Relaxed structures from a DFT study of one NH3 molecule in amorphous SiBCN with 8% H (modelled as Si28B24N54C8H10)

They can include metastable forms, forms that only their symmetry keeps from distorting, and reference structures, such as a clean host or a free molecule. Many lattices were held, and may come from another functional. Learned potentials proposed many of the starting structures, and made any amorphous part.

A cell of the film with one added NH3 (24 B, 8 C, 13 H, 55 N and 28 Si atoms), relaxed in r2SCAN+rVV10:
128
Lattice="11.104 -0.0794 -0.009 -0.0814 11.1302 0.3757 -0.0096 0.3697 10.8631" pbc="T T T"
N 5.553 5.497 0.25
Si 5.884 3.841 0.272
C 2.428 7.547 0.426
N 9.022 8.958 0.499
N 3.785 10.157 0.46
N 10.73 3.329 0.706
N 2.215 4.789 0.738
B 8.063 7.829 0.672
N 10.888 10.324 1.101
H 5.428 5.838 1.211
B 2.146 6.153 1.213
Si 5.679 8.347 1.213
B 9.414 10.157 1.243
C 2.081 1.731 1.327
Si 3.86 2.261 1.346
Si 1.263 3.418 1.388
B 4.763 10.817 1.372
Si 2.874 9.016 1.548
N 8.895 0.037 1.727
N 4.561 0.803 1.822
Si 10.632 6.464 1.756
N 7.097 7.503 1.752
N 6.065 3.361 1.877
B 9.904 3.637 1.881
C 5.955 10.018 1.86
N 9.505 5.014 2.123
N 1.206 6.363 2.336
B 0.414 9.959 2.311
C 4.254 8.211 2.442
N 1.859 10.029 2.563
N 3.837 3.375 2.716
B 5.003 4.211 2.674
Si 2.023 0.549 2.788
N 9.854 7.5 2.775
Si 7.307 10.73 2.833
B 6.917 2.813 2.918
N 9.855 2.631 3.057
N 5.188 5.473 3.127
B 4.979 9.44 3.055
Si 9.972 0.116 3.225
N 1.098 3.4 3.203
B 8.412 5.075 3.165
B 0.127 2.327 3.287
B 9.519 8.785 3.313
N 0.415 0.971 3.43
N 10.591 9.686 3.432
C 6.711 1.235 3.538
N 7.761 3.826 3.55
Si 7.264 7.468 3.546
Si 4.86 0.685 3.553
B 1.44 6.571 3.744
Si 4.399 6.825 3.671
C 8.08 9.083 3.831
Si 2.705 2.958 3.912
B 9.778 6.612 3.923
N 3.136 1.221 4.025
N 8.374 6.188 4.12
N 4.834 10.103 4.348
Si 9.062 3.133 4.527
N 2.781 6.564 4.464
N 5.807 7.558 4.509
N 8.873 0.117 4.574
C 0.097 6.385 4.585
B 7.774 1.124 4.696
H 5.93 4.089 4.948
Si 0.581 4.594 5.117
B 8.045 9.964 5.082
N 2.268 3.905 5.287
Si 5.598 8.959 5.489
N 8.095 2.193 5.611
N 10.195 3.826 5.626
N 5.909 3.592 5.847
Si 2.822 5.447 5.808
H 0.732 9.204 6.089
N 7.026 9.755 6.062
B 7.283 3.204 6.261
Si 0.091 6.945 6.396
N 4.292 5.384 6.631
N 1.164 5.553 6.719
B 5.031 4.088 6.833
H 8.865 6.716 6.816
N 4.739 8.292 6.809
N 0.67 8.541 6.863
H 7.005 10.282 6.952
N 9.73 6.256 7.104
Si 9.608 4.514 7.173
N 7.945 4.019 7.317
H 4.093 8.898 7.32
Si 4.838 6.742 7.578
H 4.563 1.015 7.817
H 8.357 0.531 7.947
B 1.001 4.855 8.049
N 5.307 3.533 8.17
N 10.838 4.132 8.408
N 6.271 6.21 8.429
Si 6.741 4.495 8.499
Si 1.124 8.96 8.511
N 7.386 11.253 8.615
H 6.913 0.864 8.668
N 4.235 1.258 8.754
N 2.221 5.096 8.772
B 2.393 6.52 8.815
N 3.677 7.063 8.805
N 2.763 9.654 8.955
B 4.616 2.619 9.121
N 1.199 7.333 9.096
H 7.577 10.561 9.342
N 10.968 9.624 9.545
N 10.325 1.507 9.647
H 8.483 7.535 9.552
H 9.32 1.436 9.82
Si 3.125 11.114 9.834
N 1.732 0.67 9.869
Si 10.964 3.124 9.868
Si 3.672 8.377 9.915
N 1.555 3.067 10.033
Si 6.277 6.94 10.029
N 7.226 3.971 10.062
Si 2.756 4.295 10.16
Si 0.081 11.258 10.342
H 8.048 4.445 10.448
N 7.916 7.343 10.377
N 5.358 8.413 10.366
C 4.321 3.328 10.529
B 1.075 7.601 10.514
B 10.247 8.821 10.625
B 1.833 1.832 10.722
N 10.831 7.57 11.067

A cell of the film with one added NH3 (24 B, 8 C, 13 H, 55 N and 28 Si atoms), relaxed in r2SCAN+rVV10:
128
Lattice="11.104 -0.0794 -0.009 -0.0814 11.1302 0.3757 -0.0096 0.3697 10.8631" pbc="T T T"
Si 5.935 3.831 0.33
N 5.621 5.488 0.32
N 10.89 7.185 0.267
C 2.477 7.527 0.493
N 3.821 10.119 0.533
N 9.071 8.943 0.567
B 8.112 7.817 0.724
N 10.783 3.31 0.762
N 2.261 4.772 0.804
N 10.929 10.308 1.166
H 5.507 5.824 1.284
B 2.196 6.135 1.276
Si 5.727 8.33 1.266
B 9.458 10.144 1.305
C 2.133 1.715 1.394
Si 3.912 2.247 1.405
B 4.803 10.788 1.427
Si 1.314 3.4 1.45
Si 2.92 8.989 1.619
N 8.945 0.033 1.785
Si 10.687 6.449 1.815
N 7.145 7.482 1.802
N 4.607 0.779 1.874
N 6.113 3.336 1.932
B 9.958 3.623 1.932
C 6.004 10 1.914
N 9.564 5.001 2.175
N 1.258 6.347 2.4
B 0.459 9.944 2.373
C 4.31 8.194 2.51
N 1.904 10.008 2.631
B 5.054 4.181 2.732
N 3.892 3.345 2.785
N 9.91 7.484 2.835
Si 2.073 0.529 2.85
Si 7.356 10.721 2.877
B 6.974 2.801 2.967
N 9.911 2.618 3.111
B 5.051 9.417 3.116
B 8.47 5.065 3.212
N 5.237 5.445 3.177
Si 10.02 0.105 3.283
B 0.18 2.312 3.349
N 1.152 3.384 3.269
B 9.565 8.772 3.353
N 0.465 0.956 3.497
N 10.634 9.673 3.493
Si 4.917 0.66 3.599
C 6.772 1.223 3.585
N 7.817 3.819 3.591
Si 7.319 7.443 3.588
Si 4.448 6.795 3.721
B 1.493 6.558 3.805
C 8.12 9.074 3.853
Si 2.759 2.933 3.978
B 9.837 6.601 3.984
N 3.193 1.192 4.086
N 8.433 6.173 4.176
N 4.949 10.075 4.421
N 2.835 6.546 4.525
Si 9.125 3.138 4.571
C 0.154 6.377 4.648
N 5.864 7.503 4.56
B 7.84 1.126 4.741
H 6.002 4.188 5.017
N 8.836 11.22 5.019
B 8.135 9.913 5.123
Si 0.641 4.581 5.171
N 2.325 3.887 5.35
Si 5.677 8.884 5.546
N 8.157 2.203 5.649
N 10.253 3.822 5.68
N 5.988 3.656 5.897
Si 2.872 5.432 5.873
N 7.172 9.57 6.135
H 5.503 1.64 6.228
H 0.8 9.193 6.153
B 7.362 3.236 6.298
H 5.939 11.225 6.363
Si 0.15 6.936 6.458
N 5.665 0.74 6.684
N 4.332 5.376 6.706
N 1.221 5.54 6.779
B 5.088 4.094 6.901
H 8.924 6.705 6.876
N 4.815 8.274 6.883
N 0.726 8.531 6.928
H 7.228 9.91 7.089
Si 9.672 4.506 7.233
N 9.79 6.248 7.165
H 6.442 0.9 7.329
N 8.011 4.015 7.376
H 4.174 8.902 7.373
Si 4.884 6.724 7.656
H 4.569 0.95 7.954
B 1.057 4.842 8.11
N 5.36 3.493 8.218
N 10.894 4.118 8.466
N 6.316 6.183 8.495
Si 6.79 4.465 8.557
Si 1.173 8.951 8.579
N 2.27 5.086 8.84
N 4.218 1.26 8.887
B 2.44 6.511 8.882
N 3.721 7.058 8.872
N 2.801 9.647 9.031
B 4.64 2.6 9.203
N 1.245 7.321 9.16
H 8.536 7.527 9.604
N 11.006 9.606 9.607
N 10.364 1.493 9.696
H 9.349 1.434 9.79
Si 11.013 3.104 9.924
Si 3.149 11.108 9.923
N 1.753 0.645 9.959
Si 3.717 8.375 9.982
N 1.604 3.048 10.097
N 7.276 3.95 10.121
Si 6.331 6.925 10.09
Si 2.802 4.281 10.226
N 7.97 7.332 10.429
N 5.407 8.398 10.422
Si 0.106 11.241 10.402
H 8.096 4.434 10.502
C 4.37 3.338 10.599
B 1.124 7.586 10.578
B 10.293 8.806 10.688
B 1.871 1.813 10.791

A cell of the film with one added NH3 (24 B, 8 C, 13 H, 55 N and 28 Si atoms), relaxed in r2SCAN+rVV10:
128
Lattice="11.104 -0.0794 -0.009 -0.0814 11.1302 0.3757 -0.0096 0.3697 10.8631" pbc="T T T"
N 5.647 5.479 0.348
N 10.923 7.181 0.273
Si 5.954 3.821 0.352
C 2.509 7.527 0.507
N 9.106 8.934 0.565
N 3.855 10.141 0.582
B 8.147 7.812 0.745
N 10.81 3.315 0.767
N 2.29 4.769 0.815
N 10.968 10.302 1.167
H 5.528 5.815 1.313
B 2.222 6.133 1.287
Si 5.761 8.343 1.288
B 9.493 10.132 1.304
C 2.16 1.727 1.386
Si 3.964 2.225 1.466
Si 1.336 3.405 1.469
B 4.814 10.812 1.523
Si 2.952 8.989 1.641
N 8.973 0.005 1.79
Si 10.705 6.444 1.821
N 7.178 7.496 1.828
B 9.97 3.626 1.934
C 6.027 10.008 1.946
N 4.586 0.753 2.018
N 6.093 3.299 1.952
N 9.568 5.002 2.172
N 1.28 6.344 2.408
B 0.489 9.928 2.377
C 4.342 8.181 2.522
N 1.927 10.001 2.639
Si 2.088 0.536 2.824
N 3.888 3.351 2.825
B 5.057 4.174 2.763
N 9.923 7.475 2.842
Si 7.37 10.757 2.889
B 6.988 2.771 2.973
N 9.908 2.63 3.111
B 5.059 9.413 3.134
B 8.476 5.059 3.218
N 5.267 5.437 3.199
Si 10.044 0.079 3.277
B 0.172 2.309 3.336
N 1.141 3.395 3.285
N 0.463 0.957 3.443
B 9.592 8.76 3.384
N 10.669 9.654 3.499
C 6.84 1.205 3.566
N 7.813 3.816 3.596
Si 7.349 7.445 3.62
Si 4.482 6.79 3.743
Si 4.932 0.66 3.835
B 1.519 6.553 3.814
C 8.16 9.062 3.916
Si 2.735 2.923 3.99
B 9.858 6.59 3.992
N 3.107 1.199 4.096
N 8.456 6.16 4.191
N 4.934 10.034 4.437
N 2.862 6.538 4.538
Si 9.125 3.139 4.577
N 5.896 7.495 4.598
N 8.976 0.095 4.656
B 7.889 1.122 4.727
C 0.178 6.372 4.656
H 6.03 4.16 5.036
B 8.145 9.952 5.148
Si 0.653 4.571 5.163
N 2.334 3.881 5.369
Si 5.687 8.895 5.561
N 8.166 2.19 5.67
N 10.264 3.819 5.684
N 5.048 0.928 5.769
N 6.011 3.645 5.929
Si 2.889 5.426 5.887
H 5.275 1.919 5.969
H 5.796 0.33 6.138
N 7.109 9.728 6.144
H 4.135 0.684 6.158
H 0.816 9.196 6.164
B 7.39 3.222 6.332
Si 0.181 6.933 6.466
N 4.354 5.371 6.727
N 1.247 5.544 6.794
B 5.118 4.106 6.932
H 8.953 6.695 6.856
N 4.854 8.27 6.915
N 0.769 8.528 6.936
H 7.241 9.953 7.126
Si 9.702 4.507 7.24
N 9.816 6.25 7.172
N 8.042 4.013 7.397
H 4.181 8.867 7.402
Si 4.919 6.716 7.678
H 4.817 0.918 8.051
B 1.084 4.842 8.121
N 5.401 3.489 8.24
N 10.92 4.121 8.475
N 6.349 6.176 8.521
Si 6.835 4.465 8.585
Si 1.214 8.945 8.588
N 4.356 1.219 8.904
N 2.302 5.08 8.85
B 2.474 6.501 8.896
N 3.758 7.041 8.895
N 2.863 9.64 9.042
B 4.707 2.598 9.229
N 1.284 7.32 9.171
H 8.572 7.498 9.635
N -0.046 9.685 9.625
N 10.415 1.487 9.694
H 9.399 1.41 9.755
N 1.818 0.655 9.942
Si 11.044 3.103 9.93
Si 3.756 8.353 10.003
Si 3.213 11.087 9.955
N 1.634 3.046 10.081
Si 6.362 6.918 10.12
N 7.305 3.946 10.151
Si 2.83 4.272 10.24
N 5.442 8.395 10.443
Si 0.165 11.241 10.409
H 8.123 4.426 10.539
N 8.002 7.312 10.459
C 4.397 3.311 10.62
B 1.159 7.586 10.59
B 10.33 8.802 10.693
B 1.914 1.824 10.787

A cell of the film with one added NH3 (24 B, 8 C, 13 H, 55 N and 28 Si atoms), relaxed in r2SCAN+rVV10:
128
Lattice="11.104 -0.0794 -0.009 -0.0814 11.1302 0.3757 -0.0096 0.3697 10.8631" pbc="T T T"
Si 5.955 3.841 0.332
N 5.632 5.497 0.314
N 10.907 7.197 0.261
C 2.495 7.543 0.483
N 3.847 10.158 0.519
N 9.081 8.953 0.56
B 8.124 7.826 0.715
N 10.806 3.32 0.761
N 2.283 4.783 0.803
N 10.934 10.319 1.157
H 5.508 5.836 1.276
B 2.216 6.149 1.27
Si 5.743 8.347 1.257
B 9.466 10.156 1.299
C 2.154 1.732 1.394
Si 3.937 2.254 1.417
B 4.822 10.813 1.436
Si 1.335 3.415 1.457
Si 2.94 9.013 1.605
N 8.958 0.048 1.779
Si 10.704 6.456 1.807
N 7.156 7.492 1.791
N 4.617 0.785 1.904
N 6.126 3.342 1.935
B 9.976 3.632 1.929
C 6.022 10.015 1.907
N 9.579 5.009 2.169
N 1.277 6.359 2.393
B 0.475 9.956 2.359
C 4.325 8.213 2.5
N 1.92 10.025 2.613
B 5.068 4.194 2.734
Si 2.093 0.542 2.845
N 3.908 3.357 2.794
N 9.927 7.491 2.826
Si 7.372 10.731 2.876
B 6.989 2.81 2.973
N 9.928 2.629 3.108
B 5.069 9.431 3.113
B 8.486 5.074 3.208
N 5.25 5.463 3.163
Si 10.04 0.113 3.269
B 0.196 2.321 3.346
N 1.168 3.396 3.276
B 9.584 8.781 3.337
N 0.482 0.966 3.485
N 10.655 9.681 3.481
Si 4.928 0.669 3.639
C 6.789 1.227 3.596
N 7.834 3.829 3.591
Si 7.335 7.454 3.577
Si 4.465 6.813 3.714
B 1.511 6.569 3.8
C 8.139 9.084 3.831
Si 2.776 2.939 3.986
B 9.854 6.61 3.977
N 3.198 1.2 4.094
N 8.449 6.185 4.168
N 4.971 10.081 4.422
N 2.853 6.558 4.52
N 5.882 7.521 4.55
N 8.947 0.094 4.633
Si 9.144 3.149 4.57
C 0.171 6.386 4.642
B 7.877 1.133 4.731
H 6.028 4.167 5.009
B 8.168 9.913 5.107
Si 0.659 4.59 5.165
N 2.341 3.898 5.354
Si 5.71 8.904 5.542
N 8.185 2.206 5.646
N 10.271 3.833 5.678
N 6.011 3.65 5.897
Si 2.89 5.445 5.868
H 6.285 0.357 6.009
H 0.806 9.206 6.147
N 7.226 9.55 6.124
B 7.382 3.233 6.297
Si 0.165 6.945 6.452
N 4.356 5.386 6.692
N 5.666 0.585 6.777
N 1.24 5.556 6.779
B 5.106 4.098 6.885
H 8.938 6.715 6.868
N 4.853 8.294 6.885
N 0.738 8.542 6.92
H 5.939 1.502 7.13
H 7.285 9.94 7.058
Si 9.688 4.515 7.231
N 9.804 6.257 7.159
H 4.165 8.898 7.338
N 8.028 4.016 7.377
Si 4.907 6.735 7.644
H 4.262 1.12 7.835
H 5.783 11.052 7.902
B 1.075 4.855 8.108
N 5.368 3.506 8.213
N 10.912 4.132 8.464
N 6.332 6.191 8.49
Si 6.806 4.474 8.553
Si 1.18 8.961 8.571
N 4.141 1.318 8.837
N 2.29 5.095 8.84
B 2.457 6.521 8.874
N 3.735 7.074 8.852
N 2.81 9.664 9.024
B 4.637 2.629 9.192
N 1.261 7.333 9.154
H 8.55 7.535 9.595
N 11.012 9.616 9.597
H 9.355 1.454 9.702
N 10.374 1.509 9.677
Si 11.031 3.115 9.919
Si 3.142 11.125 9.919
N 1.75 0.648 9.976
Si 3.731 8.385 9.966
N 1.622 3.052 10.09
N 7.291 3.961 10.118
Si 6.345 6.934 10.084
Si 2.818 4.285 10.226
N 7.984 7.34 10.421
N 5.421 8.411 10.411
Si 0.102 11.253 10.395
H 8.115 4.442 10.494
C 4.396 3.337 10.604
B 1.14 7.599 10.571
B 10.304 8.816 10.683
B 1.881 1.823 10.796

A cell of the film with one added NH3 (24 B, 8 C, 13 H, 55 N and 28 Si atoms), relaxed in r2SCAN+rVV10:
128
Lattice="11.104 -0.0794 -0.009 -0.0814 11.1302 0.3757 -0.0096 0.3697 10.8631" pbc="T T T"
Si 5.895 3.846 0.274
N 5.562 5.501 0.25
C 2.44 7.551 0.429
N 9.035 8.96 0.501
N 3.796 10.16 0.463
N 10.743 3.334 0.707
N 2.226 4.793 0.74
B 8.075 7.831 0.675
N 10.901 10.325 1.105
H 5.429 5.844 1.21
B 2.158 6.157 1.216
Si 5.692 8.351 1.216
B 9.426 10.159 1.246
C 2.092 1.735 1.329
Si 3.871 2.265 1.347
Si 1.276 3.422 1.392
B 4.775 10.821 1.373
Si 2.886 9.019 1.551
N 8.908 0.039 1.728
N 4.573 0.807 1.822
Si 10.645 6.469 1.759
N 7.109 7.507 1.755
N 6.077 3.367 1.879
B 9.917 3.643 1.882
C 5.968 10.023 1.86
N 9.519 5.019 2.125
N 1.219 6.367 2.339
B 0.426 9.962 2.316
C 4.268 8.216 2.445
N 1.871 10.033 2.567
N 3.849 3.379 2.717
B 5.015 4.215 2.677
Si 2.035 0.553 2.79
N 9.867 7.506 2.778
Si 7.319 10.734 2.834
B 6.929 2.818 2.919
N 9.868 2.636 3.058
N 5.198 5.476 3.132
B 4.992 9.445 3.057
Si 9.984 0.121 3.228
N 1.11 3.404 3.205
B 8.425 5.08 3.167
B 0.139 2.331 3.288
B 9.531 8.79 3.318
N 0.427 0.976 3.432
N 10.604 9.691 3.437
C 6.723 1.24 3.539
Si 7.277 7.473 3.55
Si 4.873 0.69 3.553
N 7.774 3.831 3.55
B 1.452 6.576 3.747
Si 4.411 6.83 3.674
C 8.092 9.089 3.834
Si 2.717 2.963 3.913
B 9.791 6.618 3.926
N 3.148 1.225 4.026
N 8.387 6.193 4.122
N 4.847 10.108 4.349
Si 9.074 3.138 4.528
N 2.793 6.571 4.468
N 5.82 7.563 4.513
N 8.885 0.123 4.576
C 0.109 6.391 4.588
B 7.785 1.13 4.697
H 5.943 4.098 4.951
Si 0.593 4.6 5.12
B 8.056 9.971 5.085
N 2.279 3.911 5.288
Si 5.611 8.965 5.491
N 8.107 2.199 5.611
N 10.207 3.831 5.627
N 5.922 3.599 5.848
Si 2.834 5.452 5.811
H 0.746 9.208 6.092
N 7.037 9.764 6.065
B 7.295 3.208 6.263
Si 0.103 6.951 6.399
N 4.304 5.388 6.633
N 1.176 5.557 6.721
B 5.043 4.093 6.835
H 8.877 6.721 6.82
N 4.75 8.297 6.811
N 0.684 8.546 6.866
H 7.018 10.295 6.952
N 9.743 6.261 7.107
Si 9.621 4.518 7.175
N 7.957 4.023 7.319
H 4.104 8.902 7.322
Si 4.85 6.746 7.581
H 4.59 1.013 7.828
H 8.428 0.485 7.961
B 1.013 4.859 8.052
N 5.32 3.536 8.172
N 10.85 4.136 8.41
N 6.284 6.215 8.43
Si 6.753 4.5 8.5
Si 1.137 8.964 8.514
H 7.003 0.934 8.649
N 7.426 11.277 8.618
N 4.251 1.26 8.76
N 2.233 5.101 8.774
B 2.406 6.525 8.818
N 3.69 7.067 8.808
N 2.777 9.657 8.957
B 4.629 2.623 9.124
N 1.212 7.338 9.099
H 7.554 10.589 9.362
N 10.981 9.627 9.548
H 8.495 7.537 9.556
N 10.338 1.51 9.653
H 9.335 1.439 9.833
Si 3.139 11.118 9.837
N 1.745 0.673 9.871
Si 10.977 3.128 9.871
Si 3.684 8.381 9.919
N 1.568 3.071 10.032
Si 6.289 6.944 10.031
N 7.237 3.977 10.064
Si 2.768 4.3 10.162
Si 0.094 11.261 10.346
N 7.928 7.344 10.381
N 5.371 8.417 10.368
C 4.333 3.333 10.531
H 8.058 4.452 10.45
B 1.088 7.605 10.517
B 10.26 8.824 10.628
B 1.845 1.836 10.722
N 10.844 7.573 11.07

A cell of the film with one added NH3 (24 B, 8 C, 13 H, 55 N and 28 Si atoms), relaxed in r2SCAN+rVV10:
128
Lattice="10.8707 -0.2289 -0.0519 -0.2231 10.5665 0.1916 -0.0563 0.1841 11.2328" pbc="T T T"
H 7.141 0.136 0.107
H 8.728 4.285 0.104
N 10.798 -0.015 0.303
Si 4.996 7.114 0.444
N 2.232 1.042 0.61
N 3.377 4.289 0.64
H 2.962 3.364 0.659
Si 8.459 2.105 0.806
B 0.834 1.198 0.949
N 9.069 3.701 0.871
N 6.678 7.366 1.001
H 0.092 4.459 1.065
N 8.709 8.871 1.07
B 9.36 10.202 1.167
H 1.735 4.579 1.357
Si 5.685 2.994 1.534
N 3.854 6.799 1.627
N 8.972 0.708 1.692
N 6.945 1.92 1.67
N 4.163 10.142 1.698
N 0.808 4.563 1.802
Si 3.247 0.835 1.971
N 0.506 2.059 2.013
Si 3.992 5.115 2.082
B 9.162 4.235 2.232
Si 7.078 5.983 2.238
H 0.68 5.466 2.259
Si 7.571 8.447 2.34
N 4.313 2.203 2.489
C 5.811 4.614 2.488
N 8.672 5.506 2.574
Si 7.612 0.803 2.759
B 0.48 3.361 2.818
N 6.731 9.791 2.899
B 0.585 1.108 3.098
Si 5.035 9.67 3.124
N 9.896 3.436 3.159
Si 3.222 7.177 3.176
H 0.901 7.567 3.317
C 2.027 0.522 3.404
N 2.864 5.424 3.384
N 1.791 8.043 3.481
C 7.361 7.21 3.646
N 4.545 8.174 3.786
N 10.471 0.878 4.095
B 8.508 6.103 4.117
N 5.159 0.231 4.189
N 7.869 1.71 4.21
Si 4.723 1.85 4.191
C 1.454 3.224 4.21
B 2.273 1.917 4.281
Si 9.48 2.306 4.291
B 2.487 4.408 4.447
Si 6.233 4.504 4.451
Si 1.588 9.431 4.47
Si 5.838 7.411 4.639
N 5.23 5.84 4.899
N 9.762 6.611 4.858
N 7.824 4.994 4.992
H 10.366 5.803 5.04
N -0.03 9.472 5.132
B 0.108 0.316 5.26
N 3.355 1.813 5.263
C 5.754 2.887 5.29
H 5.006 10.334 5.292
B 7.083 1.991 5.414
B 0.635 2.557 5.619
N 3.263 4.516 5.635
B 4.04 5.763 5.674
N 10.153 2.828 5.818
Si 10.185 7.905 5.922
N 2.543 9.402 5.911
Si 2.828 0.493 6.26
N 6.095 8.079 6.257
C 0.974 1.127 6.379
Si 4.298 3.47 6.507
B 7.948 5.142 6.458
N 7.755 1.45 6.593
B 7.493 7.706 6.603
N 8.661 8.562 6.707
C 3.703 6.78 6.764
N 0.693 7.573 6.961
Si 2.4 8.033 7.009
Si 9.102 2.538 7.102
B 5.042 7.52 7.076
N 7.647 6.385 7.21
N 8.134 3.961 7.317
H 0.537 6.676 7.427
N 5.231 4.687 7.454
N 3.942 0.253 7.57
B 7.213 1.141 7.885
N 3.546 2.794 7.952
Si 0.349 0.76 8.131
B 4.302 5.749 8.086
Si 6.622 3.977 8.161
Si 8.595 9.259 8.318
Si 4.564 1.532 8.541
N 9.937 1.735 8.48
N 5.197 7.153 8.547
N 8.01 0.152 8.621
C 6.279 2.163 8.638
N 2.96 8.629 8.616
N 10.207 9.609 8.686
B 2.761 10.088 8.666
Si 6.983 6.666 8.805
H -0.017 9.055 8.819
B 2.96 3.696 8.935
N 1.831 0.32 9.036
N 3.417 5.062 9.226
B 8.782 1.239 9.292
B 4.166 8.123 9.256
N 6.981 5.096 9.514
N 7.79 8.08 9.478
N 2.076 2.986 9.818
N 4.185 0.885 10.131
B 6.726 2.436 10.118
Si 2.505 1.35 10.21
N 8.084 1.982 10.375
H 1.582 3.524 10.521
B 6.025 4.786 10.542
B 3.797 5.105 10.622
N 4.445 8.543 10.613
N 5.068 5.8 10.939
N 5.927 3.408 10.998
Si 7.433 8.711 11.072
N 6.367 10.073 11.179
H 0.075 10.267 11.173
Si 4.668 10.167 11.262

A cell of the film with one added NH3 (24 B, 8 C, 13 H, 55 N and 28 Si atoms), relaxed in r2SCAN+rVV10:
128
Lattice="10.8707 -0.2289 -0.0519 -0.2231 10.5665 0.1916 -0.0563 0.1841 11.2328" pbc="T T T"
H 7.096 0.103 0.096
H 8.883 4.312 0.093
N 10.774 0.075 0.25
Si 4.966 7.044 0.389
N 2.223 0.996 0.636
N 3.164 4.326 0.607
Si 8.463 2.169 0.781
H 2.374 3.71 0.753
N 6.658 7.173 0.774
N 9.191 3.709 0.859
N 8.646 8.957 0.9
B 0.838 1.211 0.962
B 9.289 10.289 1.033
Si 5.665 3.013 1.52
N 3.845 6.826 1.623
N 9.011 0.782 1.674
N 6.959 1.971 1.667
N 4.207 10.143 1.707
Si 3.284 0.82 1.975
Si 3.881 5.122 2
N 0.605 2.092 2.062
Si 7.073 6.051 2.121
B 9.303 4.301 2.186
H 10.365 8.777 2.321
C 5.77 4.647 2.424
N 4.314 2.193 2.497
Si 7.999 8.594 2.541
N 8.671 5.51 2.556
Si 7.652 0.874 2.754
N 6.876 9.817 2.946
B 0.489 3.161 3.028
N 9.709 8.632 3.088
Si 5.151 9.663 3.089
B 0.661 1.087 3.158
N 10.069 3.564 3.187
Si 3.254 7.177 3.178
C 2.072 0.469 3.437
N 2.798 5.408 3.351
H 0.997 7.389 3.527
H 9.898 7.681 3.521
C 7.34 7.212 3.575
N 1.806 8.007 3.572
N 4.57 8.206 3.77
H 10.005 9.217 3.915
N 10.501 0.874 4.118
B 8.458 6.095 4.088
N 5.259 0.24 4.154
Si 4.769 1.838 4.18
N 7.937 1.825 4.184
B 2.337 1.85 4.325
Si 9.539 2.386 4.306
C 1.495 3.146 4.294
B 2.499 4.396 4.422
Si 6.208 4.523 4.376
Si 5.846 7.413 4.601
Si 1.655 9.408 4.551
N 5.209 5.852 4.86
N 9.747 6.656 4.872
N 7.801 5.007 4.973
H 10.389 5.863 4.973
B 0.162 0.366 5.342
N 3.421 1.761 5.287
C 5.771 2.912 5.261
N 0.038 9.499 5.311
H 5.163 10.346 5.252
B 7.112 2.051 5.393
N 3.274 4.5 5.606
B 0.687 2.598 5.706
B 4.035 5.757 5.651
N 10.19 2.851 5.85
Si 10.184 7.898 6.049
N 2.584 9.396 5.978
N 6.088 8.056 6.244
Si 2.877 0.487 6.327
C 1.019 1.171 6.436
B 7.916 5.143 6.447
Si 4.309 3.459 6.492
N 7.755 1.462 6.564
B 7.475 7.692 6.612
C 3.689 6.762 6.748
N 8.646 8.555 6.724
N 0.695 7.525 7.008
Si 2.402 8.006 7.043
Si 9.095 2.547 7.111
B 5.029 7.497 7.066
N 7.633 6.374 7.215
N 8.112 3.964 7.309
N 5.204 4.68 7.447
H 0.565 6.618 7.462
N 3.96 0.211 7.639
B 7.2 1.153 7.86
N 3.532 2.761 7.92
B 4.244 5.723 8.069
Si 0.345 0.763 8.17
Si 6.597 3.985 8.162
Si 8.555 9.262 8.344
N 9.923 1.741 8.484
N 5.162 7.134 8.542
N 7.988 0.173 8.605
Si 4.555 1.528 8.57
C 6.265 2.167 8.622
N 2.921 8.591 8.635
N 10.18 9.616 8.687
B 2.743 10.048 8.703
Si 6.95 6.664 8.812
B 2.892 3.657 8.881
H -0.051 9.069 8.896
N 1.818 0.28 9.071
N 3.296 5.032 9.159
B 8.755 1.255 9.288
B 4.141 8.097 9.257
N 7.735 8.096 9.445
N 6.915 5.096 9.523
N 2.005 2.937 9.765
B 6.694 2.433 10.11
N 4.167 0.904 10.162
Si 2.49 1.341 10.232
N 8.061 2.005 10.367
H 1.463 3.49 10.418
B 5.916 4.76 10.515
B 3.609 5.065 10.588
N 4.403 8.52 10.605
N 4.894 5.707 10.902
N 5.87 3.381 10.979
Si 7.33 8.666 11.076
N 6.309 10.061 11.146
H 0.05 10.384 11.087
Si 4.633 10.144 11.255
